Relaxed structures from a DFT study of interstitial H near the interface of nitrided SiO2 on the polar faces of 4H-SiC

They can include metastable forms and reference structures, such as a clean host or a free molecule. Learned potentials proposed many of the starting structures, and made any amorphous part.

A periodic cell (C83H4N13O62Si122, net moment 1 μB), relaxed in r2SCAN:
284
Lattice="11.0972 0 0 -0.4268 11.089 0 -0.4669 -0.38 26.8402" pbc="T T T"
C 7.973 0.693 0.531
C 2.023 2.062 0.713
C 3.28 7.294 0.693
C 0.216 7.96 0.678
C 10.154 2.931 0.782
C 6.325 6.533 0.767
N 4.996 1.378 0.93
N 7.037 3.607 0.945
C 1.213 5.062 0.86
N 8.359 8.8 0.894
N 5.39 9.574 0.866
N 2.44 10.255 0.939
N 10.533 10.969 0.903
N 4.175 4.291 0.975
N 9.206 5.855 0.966
Si 7.085 10.028 1.249
Si 9.694 1.154 1.325
Si 5.011 7.869 1.285
Si 1.995 8.564 1.33
Si 10.041 9.3 1.298
Si 1.562 0.327 1.362
Si 6.695 1.896 1.37
Si 3.753 2.586 1.367
Si 0.767 3.331 1.425
Si 5.819 4.786 1.434
Si 2.94 5.52 1.431
Si 4.128 10.77 1.366
Si 8.709 3.897 1.508
Si -0.109 6.271 1.469
Si 7.984 7.145 1.457
C 9.686 1.127 3.226
C 4.986 7.776 3.201
C 1.983 8.5 3.228
C 10.118 9.236 3.209
C 7.12 10.036 3.187
C 1.575 0.382 3.25
C 6.69 1.855 3.257
C 3.704 2.596 3.261
C 0.738 3.335 3.292
C 8.823 4.102 3.326
C 5.847 4.831 3.301
C 2.873 5.568 3.296
C -0.14 6.286 3.302
C 7.974 7.058 3.295
C 4.133 10.733 3.252
Si 6.264 0.145 3.884
Si 3.283 0.873 3.892
Si 0.294 1.6 3.889
Si 8.397 2.344 3.862
Si 5.416 3.087 3.903
Si 2.447 3.83 3.913
Si 10.539 4.561 3.922
Si 7.545 5.329 3.93
Si 4.575 6.066 3.908
Si 1.584 6.791 3.902
Si 9.685 7.544 3.91
Si 6.687 8.309 3.867
Si 3.701 9.01 3.865
Si 0.714 9.745 3.873
Si 8.835 10.489 3.85
C 6.27 0.137 5.786
C 3.286 0.875 5.788
C 0.297 1.61 5.781
C 8.407 2.349 5.778
C 5.427 3.097 5.792
C 2.442 3.836 5.798
C 10.545 4.571 5.801
C 7.55 5.326 5.807
C 4.574 6.066 5.795
C 1.578 6.792 5.793
C 9.684 7.537 5.793
C 6.69 8.284 5.772
C 3.705 9.005 5.774
C 0.721 9.739 5.772
C 8.831 10.479 5.757
Si 1.577 0.373 6.398
Si 9.683 1.114 6.391
Si 6.705 1.862 6.413
Si 3.723 2.602 6.411
Si 0.732 3.336 6.409
Si 8.827 4.079 6.403
Si 5.845 4.825 6.424
Si 2.869 5.565 6.413
Si -0.134 6.303 6.411
Si 7.973 7.05 6.419
Si 4.988 7.786 6.418
Si 2.001 8.515 6.419
Si 10.113 9.261 6.411
Si 7.124 10.001 6.408
Si 4.136 10.732 6.413
C 1.581 0.368 8.281
C 9.687 1.107 8.275
C 6.703 1.865 8.307
C 3.729 2.606 8.292
C 0.733 3.34 8.292
C 8.825 4.091 8.279
C 5.844 4.825 8.313
C 2.874 5.566 8.294
C -0.136 6.311 8.289
C 7.978 7.048 8.313
C 4.989 7.781 8.311
C 2.002 8.514 8.32
C 10.116 9.262 8.307
C 7.124 9.997 8.304
C 4.136 10.729 8.312
Si -0.12 -0.102 8.935
Si 7.984 0.633 8.935
Si 4.995 1.37 8.94
Si 2.031 2.082 8.89
Si 10.09 2.84 8.868
Si 7.128 3.595 8.936
Si 4.141 4.33 8.949
Si 1.161 5.098 8.893
Si 9.264 5.807 8.933
Si 6.269 6.55 8.946
Si 8.409 8.776 8.941
Si 5.417 9.499 8.948
Si 3.285 7.282 8.957
Si 0.289 8.025 8.952
Si 2.427 10.239 8.954
C 10.085 2.84 10.72
C -0.11 -0.093 10.843
C 7.987 0.637 10.835
C 4.991 1.37 10.837
C 2.043 2.072 10.753
C 7.137 3.601 10.833
C 1.164 5.111 10.755
C 9.27 5.805 10.837
C 6.274 6.549 10.843
C 8.414 8.783 10.837
C 4.145 4.332 10.86
C 3.278 7.275 10.866
C 0.279 8.022 10.863
C 5.413 9.489 10.85
C 2.423 10.233 10.868
Si 0.731 3.338 11.158
Si 9.708 1.148 11.441
Si 6.699 1.877 11.446
Si 8.865 4.068 11.442
Si 7.989 7.052 11.442
Si 1.589 0.399 11.505
Si 3.703 2.604 11.467
Si 5.864 4.826 11.483
Si 2.844 5.545 11.494
Si -0.122 6.281 11.492
Si 4.985 7.756 11.497
Si 1.984 8.5 11.491
Si 10.118 9.285 11.48
Si 7.119 10.004 11.46
Si 4.139 10.731 11.467
C 0.735 3.333 12.883
C 9.726 1.176 13.341
C 6.685 1.889 13.317
C 7.999 7.063 13.309
C 7.111 10.014 13.349
C 3.689 2.616 13.379
C 8.902 4.055 13.364
C 5.905 4.837 13.4
C 2.827 5.508 13.435
C -0.126 6.258 13.45
C 4.969 7.728 13.421
C 1.969 8.492 13.378
C 10.114 9.318 13.392
C 4.138 10.718 13.359
C 1.593 0.422 13.501
Si 0.359 1.843 13.907
Si 8.407 2.363 13.933
Si 2.214 3.741 13.899
Si -0.373 4.388 13.909
Si 7.664 5.336 13.932
Si 3.686 8.99 13.935
Si 6.256 0.165 13.954
Si 3.336 0.893 14.016
Si 5.424 3.133 13.997
Si 9.679 7.589 13.963
Si 6.7 8.268 13.979
Si 8.806 10.558 13.952
Si 4.554 5.969 14.063
Si 1.57 6.74 14.087
Si 0.719 9.751 14.077
C 0.736 3.305 15.205
O 7.957 5.459 15.549
H 6.712 8.26 15.46
O 3.642 0.975 15.644
O 8.391 2.196 15.575
O 3.493 8.954 15.56
O 8.559 10.742 15.59
N 6.304 0.414 15.701
O 4.56 5.69 15.707
N 9.511 7.783 15.677
N 5.38 3.111 15.761
N 0.74 9.439 15.828
N 1.642 6.808 15.868
Si 7.928 0.758 16.201
Si 5.062 1.471 16.304
H 0.72 3.279 16.294
Si 2.14 8.452 16.3
Si 8.997 6.325 16.437
Si 5.022 4.504 16.741
O 10.37 5.451 16.706
Si -0.617 8.783 16.707
Si 0.622 6.266 17.178
O 6.138 5.175 17.723
O 0.038 7.691 17.733
O 7.927 0.868 17.782
O 3.928 3.943 17.845
O 8.244 6.773 17.766
O 2.6 8.444 17.829
O 9.763 9.694 17.838
O 4.916 1.526 17.923
Si 6.895 6.348 18.533
O 1.183 5.663 18.6
O 5.979 7.676 18.705
O 0.306 0.649 18.826
Si 4.011 2.602 18.766
O 2.529 2.003 18.988
Si 10.027 10.476 19.223
Si 7.64 0.39 19.288
O 6.051 10.341 19.343
Si 2.488 8.865 19.368
O 2.104 10.435 19.401
Si 1.739 0.749 19.582
O 9.026 -0.226 19.805
Si 5.556 8.836 19.754
O 7.462 5.808 19.942
Si 0.716 6.378 20.019
O 3.967 8.774 20.002
O 7.429 1.743 20.143
O 10.176 6.214 20.131
O 1.452 7.843 20.098
O 4.645 2.825 20.229
O -0.361 9.808 20.561
Si 8.833 5.522 20.754
O 8.957 3.895 20.875
O 1.416 0.873 21.181
O 6.242 8.441 21.159
Si 7.946 2.711 21.347
O 1.254 5.642 21.368
Si 5.158 2.618 21.745
Si 0.221 10.671 21.831
O 6.577 3.387 21.914
O 5.46 1.069 22.14
O 8.598 6.148 22.22
O 7.604 10.428 22.163
O 8.68 1.835 22.499
Si 6.617 9.208 22.514
O 10.537 0.025 22.784
O 4.033 3.119 22.776
O 1.281 9.904 22.792
Si 8.984 0.325 23.007
Si 1.362 5.779 22.968
O 5.321 9.811 23.26
O 2.387 6.936 23.43
Si 5.294 0.245 23.526
O 1.891 4.382 23.548
Si 7.756 6.619 23.491
O 7.357 8.169 23.466
O 6.435 5.705 23.685
O -0.049 6.107 23.689
O 3.731 0.239 23.853
Si 3.232 3.661 24.059
Si 2.052 10.368 24.149
O 8.631 0.014 24.572
O 4.616 7.32 24.701
O 6.152 0.887 24.761
O 4.245 4.679 24.809
Si 5.331 5.871 24.845
O 8.688 6.54 24.798
Si 3.018 7.535 24.788
O 2.597 9.07 24.922
Si 10.194 6.066 25.046
O 1.517 0.144 25.11
O 2.675 2.54 25.081
O -0.026 2.195 25.178
O 8.288 2.372 25.346
Si 7.606 0.867 25.514
O 9.966 4.499 25.491
Si 1.438 1.662 25.679
Si 9.756 2.909 25.818
O 2.537 6.709 26.109
O -0.262 7.147 26.101
O 6.183 5.901 26.219
H 0.807 4.689 26.611
H 8.65 5.417 26.789

A periodic cell (C83H4N13O62Si122, charge +1), relaxed in r2SCAN:
284
Lattice="11.0972 0 0 -0.4268 11.089 0 -0.4669 -0.38 26.8402" pbc="T T T"
C 7.977 0.709 0.54
C 2.019 2.063 0.71
C 3.275 7.292 0.684
C 0.208 7.957 0.666
C 10.124 2.939 0.79
C 6.325 6.521 0.76
N 4.992 1.378 0.92
C 1.22 5.055 0.853
N 9.196 5.834 0.949
N 8.357 8.796 0.89
N 5.393 9.573 0.862
N 2.44 10.256 0.936
N 10.535 10.97 0.891
N 7.079 3.599 0.971
N 4.189 4.287 0.972
Si 9.72 1.126 1.308
Si 5.007 7.864 1.275
Si 1.996 8.564 1.329
Si 10.04 9.296 1.296
Si 7.083 10.028 1.255
Si 1.57 0.329 1.36
Si 6.66 1.887 1.352
Si 3.748 2.59 1.366
Si 0.762 3.328 1.428
Si 5.827 4.779 1.444
Si 2.95 5.519 1.428
Si 4.126 10.762 1.362
Si 8.737 4.041 1.465
Si -0.085 6.275 1.468
Si 7.967 7.151 1.458
C 1.57 0.381 3.245
C 9.677 1.137 3.208
C 6.701 1.858 3.24
C 4.987 7.775 3.192
C 1.984 8.499 3.222
C 10.119 9.241 3.203
C 7.12 10.033 3.182
C 4.133 10.736 3.246
C 3.705 2.594 3.257
C 0.74 3.336 3.288
C 8.825 4.097 3.297
C 5.848 4.83 3.302
C 2.875 5.566 3.29
C -0.14 6.286 3.297
C 7.979 7.055 3.29
Si 8.829 10.491 3.849
Si 6.266 0.142 3.884
Si 3.28 0.872 3.895
Si 0.295 1.605 3.889
Si 8.397 2.345 3.897
Si 5.417 3.089 3.905
Si 2.449 3.83 3.917
Si 10.547 4.557 3.925
Si 7.541 5.327 3.934
Si 4.575 6.067 3.91
Si 1.589 6.791 3.908
Si 9.688 7.549 3.913
Si 6.684 8.308 3.871
Si 3.703 9.01 3.866
Si 0.717 9.744 3.876
C 6.27 0.14 5.78
C 3.285 0.875 5.785
C 0.295 1.61 5.774
C 8.407 2.355 5.781
C 5.427 3.096 5.788
C 2.442 3.836 5.794
C 10.543 4.573 5.796
C 7.552 5.326 5.803
C 4.575 6.066 5.791
C 1.579 6.792 5.79
C 9.685 7.539 5.789
C 6.69 8.285 5.769
C 3.706 9.005 5.769
C 0.722 9.739 5.768
C 8.831 10.482 5.75
Si 1.577 0.373 6.402
Si 9.687 1.112 6.397
Si 6.7 1.862 6.421
Si 3.722 2.602 6.416
Si 0.732 3.337 6.412
Si 8.829 4.087 6.412
Si 5.845 4.825 6.427
Si 2.87 5.565 6.418
Si -0.133 6.306 6.416
Si 7.974 7.053 6.424
Si 4.988 7.786 6.422
Si 2.002 8.516 6.423
Si 10.114 9.263 6.415
Si 7.124 10.003 6.41
Si 4.135 10.732 6.416
C 1.581 0.369 8.277
C 9.687 1.108 8.272
C 6.703 1.866 8.305
C 3.73 2.607 8.289
C 0.733 3.341 8.287
C 8.825 4.092 8.279
C 5.845 4.825 8.31
C 2.874 5.567 8.292
C -0.136 6.312 8.286
C 7.979 7.049 8.31
C 4.99 7.782 8.308
C 2.003 8.514 8.317
C 10.116 9.264 8.303
C 7.124 9.998 8.299
C 4.136 10.73 8.308
Si -0.119 -0.101 8.938
Si 7.984 0.633 8.938
Si 4.994 1.37 8.943
Si 2.032 2.083 8.892
Si 10.091 2.841 8.872
Si 7.128 3.596 8.941
Si 1.161 5.099 8.895
Si 9.265 5.809 8.938
Si 6.269 6.551 8.949
Si 8.41 8.777 8.944
Si 4.141 4.331 8.952
Si 3.285 7.283 8.96
Si 0.29 8.026 8.955
Si 5.417 9.499 8.95
Si 2.427 10.239 8.957
C 10.086 2.841 10.718
C -0.11 -0.092 10.841
C 7.987 0.638 10.832
C 4.992 1.371 10.835
C 2.043 2.073 10.751
C 7.137 3.602 10.832
C 1.164 5.111 10.754
C 9.271 5.806 10.836
C 6.274 6.55 10.841
C 8.414 8.784 10.835
C 5.413 9.489 10.848
C 4.146 4.333 10.858
C 3.279 7.275 10.864
C 0.279 8.023 10.86
C 2.423 10.235 10.866
Si 0.732 3.339 11.161
Si 9.709 1.149 11.444
Si 6.699 1.878 11.449
Si 8.865 4.069 11.446
Si 7.989 7.053 11.445
Si 1.589 0.4 11.509
Si 3.704 2.605 11.47
Si 5.865 4.827 11.486
Si 2.845 5.545 11.497
Si -0.121 6.281 11.496
Si 4.986 7.757 11.5
Si 1.984 8.501 11.493
Si 10.118 9.286 11.483
Si 7.119 10.004 11.462
Si 4.14 10.732 11.469
C 0.735 3.334 12.884
C 9.726 1.176 13.341
C 6.685 1.89 13.317
C 8 7.064 13.308
C 7.111 10.014 13.348
C 3.69 2.617 13.378
C 8.902 4.056 13.364
C 5.905 4.838 13.399
C 2.827 5.509 13.434
C -0.126 6.259 13.449
C 4.97 7.729 13.42
C 1.97 8.493 13.376
C 10.114 9.318 13.391
C 4.138 10.719 13.358
C 1.594 0.422 13.498
Si 0.36 1.844 13.909
Si 8.408 2.364 13.936
Si 2.215 3.742 13.9
Si -0.372 4.389 13.912
Si 7.664 5.337 13.934
Si 3.686 8.991 13.935
Si 6.257 0.166 13.956
Si 3.336 0.894 14.017
Si 5.424 3.134 13.999
Si 9.678 7.59 13.965
Si 6.7 8.269 13.98
Si 8.806 10.559 13.954
Si 4.554 5.97 14.065
Si 1.571 6.741 14.088
Si 0.719 9.751 14.079
C 0.737 3.305 15.205
O 7.956 5.46 15.549
H 6.711 8.262 15.461
O 3.642 0.976 15.642
O 8.392 2.196 15.576
O 3.493 8.956 15.559
O 8.559 10.742 15.59
N 6.305 0.415 15.701
O 4.56 5.689 15.707
N 9.509 7.784 15.678
N 5.38 3.111 15.761
N 0.74 9.439 15.827
N 1.643 6.809 15.865
Si 7.928 0.758 16.204
Si 5.062 1.471 16.305
H 0.722 3.279 16.294
Si 2.14 8.452 16.302
Si 8.997 6.325 16.438
Si 5.021 4.504 16.743
O 10.371 5.45 16.7
Si -0.617 8.783 16.709
Si 0.623 6.265 17.175
O 6.138 5.174 17.724
O 0.039 7.69 17.732
O 7.928 0.866 17.785
O 3.927 3.942 17.845
O 8.247 6.77 17.77
O 2.602 8.442 17.829
O 9.763 9.695 17.839
O 4.914 1.525 17.924
Si 6.895 6.347 18.535
O 1.184 5.661 18.596
O 5.981 7.675 18.707
O 0.303 0.649 18.836
Si 4.01 2.602 18.766
O 2.529 2.003 18.996
Si 10.025 10.474 19.226
Si 7.639 0.386 19.289
O 6.049 10.34 19.349
Si 2.489 8.864 19.368
O 2.1 10.432 19.403
Si 1.739 0.747 19.586
O 9.024 -0.23 19.811
Si 5.554 8.834 19.754
O 7.461 5.807 19.946
Si 0.718 6.377 20.012
O 3.966 8.772 20.006
O 10.18 6.211 20.135
O 1.452 7.841 20.099
O 7.428 1.738 20.15
O 4.648 2.825 20.23
O -0.365 9.802 20.565
Si 8.835 5.519 20.751
O 8.958 3.893 20.879
O 1.42 0.865 21.189
O 6.238 8.438 21.163
Si 7.948 2.709 21.347
O 1.261 5.638 21.363
Si 5.16 2.615 21.741
Si 0.22 10.664 21.83
O 6.579 3.38 21.924
O 5.453 1.064 22.143
O 8.601 6.144 22.222
O 7.599 10.429 22.175
O 8.684 1.837 22.506
Si 6.613 9.206 22.515
O 10.54 0.019 22.793
O 4.035 3.116 22.778
O 1.275 9.894 22.799
Si 8.988 0.325 23.003
Si 1.37 5.776 22.957
O 5.319 9.805 23.271
O 2.402 6.925 23.43
Si 5.286 0.239 23.524
Si 7.752 6.619 23.483
O 7.353 8.168 23.472
O 1.886 4.379 23.552
O 6.429 5.706 23.685
O -0.04 6.111 23.685
O 3.726 0.232 23.868
Si 3.231 3.659 24.052
Si 2.046 10.359 24.15
O 8.637 0.026 24.579
O 4.617 7.317 24.745
O 6.141 0.883 24.769
O 4.24 4.676 24.816
Si 5.329 5.863 24.845
O 8.682 6.532 24.799
Si 3.016 7.53 24.789
O 2.587 9.062 24.933
Si 10.193 6.069 25.028
O 1.512 0.139 25.118
O 2.673 2.541 25.085
O -0.033 2.196 25.198
O 8.271 2.388 25.345
Si 7.599 0.877 25.498
O 9.965 4.504 25.501
Si 1.439 1.659 25.671
Si 9.742 2.912 25.806
O 2.519 6.703 26.11
O -0.271 7.147 26.097
O 6.192 5.868 26.223
H 0.811 4.685 26.605
H 8.65 5.435 26.765

A periodic cell (C83H4N13O62Si122, charge -1), relaxed in r2SCAN:
284
Lattice="11.0972 0 0 -0.4268 11.089 0 -0.4669 -0.38 26.8402" pbc="T T T"
C 7.981 0.754 0.569
C 2.046 2.062 0.727
C 3.282 7.298 0.707
C 0.195 7.95 0.706
C 10.15 2.927 0.815
C 6.25 6.485 0.807
N 5.015 1.387 0.948
C 1.242 5.056 0.883
N 5.415 9.583 0.895
N 10.58 11.004 0.919
N 7.107 3.62 1.016
N 4.197 4.276 0.996
N 9.328 5.734 1.048
N 8.407 8.989 0.967
N 2.459 10.257 0.958
Si 8.069 7.099 1.077
Si 9.745 1.144 1.322
Si 5.026 7.858 1.302
Si 1.988 8.555 1.34
Si 10.05 9.338 1.323
Si 7.115 10.074 1.298
Si 1.594 0.337 1.383
Si 6.689 1.93 1.379
Si 3.768 2.593 1.382
Si 0.78 3.335 1.438
Si 2.961 5.517 1.44
Si 4.151 10.764 1.383
Si 8.806 4.125 1.465
Si 5.842 4.784 1.471
Si -0.149 6.231 1.482
C 9.689 1.139 3.232
C 7.994 7.07 3.19
C 4.997 7.784 3.216
C 2.003 8.505 3.243
C 10.147 9.255 3.236
C 7.119 10.054 3.225
C 1.59 0.387 3.273
C 6.712 1.862 3.273
C 3.72 2.596 3.282
C 0.756 3.338 3.308
C 8.839 4.081 3.33
C 5.859 4.825 3.335
C 2.893 5.571 3.312
C -0.102 6.294 3.334
C 4.144 10.744 3.273
Si 6.729 8.29 3.827
Si 6.276 0.149 3.905
Si 3.294 0.878 3.909
Si 0.306 1.61 3.896
Si 8.41 2.357 3.909
Si 5.435 3.097 3.921
Si 2.462 3.837 3.924
Si 10.553 4.57 3.929
Si 7.573 5.364 3.892
Si 4.595 6.071 3.914
Si 1.598 6.795 3.917
Si 9.676 7.542 3.87
Si 3.72 9.013 3.874
Si 0.732 9.743 3.889
Si 8.842 10.49 3.854
C 6.277 0.147 5.808
C 3.296 0.881 5.807
C 0.305 1.613 5.793
C 8.416 2.354 5.805
C 5.437 3.098 5.811
C 2.454 3.841 5.812
C 10.557 4.575 5.814
C 7.566 5.337 5.798
C 4.586 6.071 5.806
C 1.596 6.799 5.812
C 9.692 7.543 5.785
C 6.705 8.286 5.765
C 3.718 9.012 5.788
C 0.738 9.743 5.79
C 8.843 10.488 5.768
Si 1.587 0.377 6.406
Si 9.694 1.114 6.401
Si 6.711 1.865 6.429
Si 3.733 2.608 6.421
Si 0.741 3.342 6.413
Si 8.836 4.095 6.403
Si 5.864 4.834 6.418
Si 2.883 5.572 6.42
Si -0.125 6.314 6.405
Si 7.987 7.058 6.408
Si 5.007 7.792 6.413
Si 2.016 8.52 6.428
Si 10.122 9.259 6.406
Si 7.134 10 6.403
Si 4.145 10.736 6.423
C 1.588 0.373 8.292
C 9.694 1.111 8.286
C 6.711 1.869 8.323
C 3.736 2.61 8.304
C 0.74 3.344 8.301
C 8.832 4.097 8.286
C 5.855 4.829 8.317
C 2.883 5.569 8.305
C -0.129 6.316 8.292
C 7.987 7.052 8.315
C 5 7.785 8.316
C 2.011 8.518 8.332
C 10.124 9.266 8.311
C 7.132 10 8.308
C 4.143 10.733 8.325
Si -0.113 -0.1 8.937
Si 7.991 0.634 8.938
Si 5.001 1.373 8.946
Si 2.038 2.087 8.895
Si 10.096 2.846 8.871
Si 7.136 3.601 8.939
Si 1.167 5.103 8.893
Si 9.271 5.813 8.932
Si 6.279 6.555 8.944
Si 8.417 8.778 8.94
Si 5.426 9.501 8.949
Si 4.151 4.335 8.95
Si 3.295 7.287 8.958
Si 0.296 8.028 8.952
Si 2.433 10.242 8.96
C 10.088 2.843 10.726
C -0.107 -0.09 10.848
C 7.992 0.639 10.841
C 4.995 1.373 10.845
C 2.046 2.076 10.76
C 7.141 3.605 10.84
C 1.167 5.114 10.759
C 9.274 5.808 10.841
C 6.279 6.552 10.847
C 8.418 8.785 10.841
C 4.15 4.336 10.864
C 3.284 7.278 10.871
C 0.283 8.025 10.868
C 5.418 9.491 10.855
C 2.426 10.237 10.876
Si 0.734 3.342 11.16
Si 9.712 1.151 11.443
Si 6.704 1.879 11.447
Si 8.868 4.072 11.445
Si 7.993 7.055 11.442
Si 1.591 0.402 11.507
Si 3.707 2.608 11.467
Si 5.868 4.829 11.483
Si 2.847 5.548 11.492
Si -0.119 6.284 11.492
Si 4.99 7.758 11.498
Si 1.988 8.503 11.492
Si 10.121 9.287 11.48
Si 7.124 10.005 11.46
Si 4.143 10.732 11.468
C 0.735 3.336 12.887
C 9.727 1.178 13.348
C 6.687 1.889 13.32
C 8 7.065 13.31
C 3.69 2.617 13.38
C 8.902 4.057 13.371
C 5.905 4.838 13.403
C 2.825 5.511 13.433
C 4.97 7.728 13.425
C 1.97 8.493 13.381
C 10.115 9.32 13.395
C 7.114 10.014 13.351
C 4.139 10.718 13.361
C 1.593 0.424 13.503
C -0.127 6.261 13.452
Si 0.36 1.847 13.911
Si 8.408 2.365 13.938
Si 2.215 3.744 13.899
Si -0.373 4.391 13.912
Si 7.662 5.338 13.933
Si 3.686 8.99 13.937
Si 6.258 0.164 13.951
Si 3.334 0.893 14.01
Si 5.424 3.132 13.994
Si 9.678 7.592 13.964
Si 6.701 8.269 13.98
Si 8.807 10.56 13.954
Si 4.55 5.968 14.059
Si 1.568 6.741 14.086
Si 0.72 9.752 14.078
C 0.738 3.31 15.209
H 6.713 8.262 15.462
O 3.635 0.968 15.638
O 8.388 2.194 15.581
O 7.946 5.466 15.551
O 3.491 8.949 15.564
O 8.558 10.742 15.594
N 6.302 0.408 15.697
O 4.534 5.677 15.701
N 9.505 7.792 15.677
N 5.375 3.101 15.758
N 0.739 9.441 15.83
N 1.631 6.806 15.867
Si 7.923 0.754 16.204
Si 5.056 1.461 16.294
H 0.725 3.286 16.299
Si 2.135 8.447 16.3
Si 8.977 6.341 16.439
Si 5 4.492 16.732
O 10.345 5.46 16.712
Si -0.62 8.79 16.708
Si 0.607 6.266 17.176
O 6.113 5.178 17.7
O 0.028 7.693 17.73
O 7.913 0.859 17.784
O 3.911 3.922 17.835
O 8.201 6.806 17.75
O 2.595 8.43 17.829
O 9.768 9.703 17.841
O 4.896 1.501 17.908
Si 6.858 6.352 18.517
O 1.165 5.662 18.595
Si 3.99 2.575 18.75
O 5.93 7.666 18.714
O 0.254 0.671 18.856
O 2.501 1.992 18.971
Si 9.998 10.475 19.24
Si 7.605 0.37 19.285
O 6.006 10.332 19.325
Si 2.451 8.863 19.364
O 2.051 10.429 19.368
Si 1.704 0.749 19.585
O 8.979 -0.272 19.801
Si 5.515 8.834 19.763
O 7.427 5.769 19.901
Si 0.673 6.376 20.011
O 3.923 8.783 20.014
O 7.398 1.718 20.144
O 10.133 6.186 20.088
O 1.403 7.848 20.082
O 4.645 2.767 20.2
O -0.386 9.818 20.578
Si 8.794 5.491 20.724
O 8.911 3.864 20.856
O 1.413 0.868 21.186
O 6.209 8.452 21.161
Si 7.902 2.688 21.353
O 1.201 5.661 21.362
Si 5.119 2.556 21.729
O 6.523 3.354 21.913
Si 0.204 10.677 21.851
O 5.459 1.02 22.145
O 8.534 6.125 22.167
O 7.614 10.391 22.188
O 8.639 1.816 22.501
Si 6.609 9.183 22.534
O 3.918 2.998 22.691
O 10.524 0.045 22.798
O 1.265 9.902 22.797
Si 8.964 0.317 23.034
Si 1.317 5.754 22.97
O 5.328 9.793 23.297
O 1.771 4.289 23.444
O 2.408 6.851 23.432
Si 7.729 6.564 23.477
O 7.325 8.114 23.458
Si 5.292 0.224 23.553
O 6.417 5.651 23.718
O -0.044 6.14 23.726
O 3.727 0.205 23.87
Si 3.124 3.595 23.957
Si 2.045 10.336 24.164
O 8.607 0.02 24.596
O 4.122 4.671 24.595
O 8.716 6.474 24.707
O 4.622 7.294 24.689
O 6.141 0.891 24.778
Si 5.248 5.797 24.82
Si 3.021 7.487 24.786
O 2.582 9.019 24.901
O 2.619 2.507 25.038
O 1.518 0.099 25.139
Si 10.184 6.032 25.091
O -0.064 2.105 25.223
O 8.279 2.386 25.355
O 10.06 4.444 25.441
Si 7.595 0.892 25.544
Si 1.419 1.624 25.696
Si 9.751 2.906 25.842
O 2.55 6.685 26.121
O -0.29 7.147 26.125
O 5.793 5.57 26.296
H 7.664 6.823 26.459
H 0.819 4.681 26.634
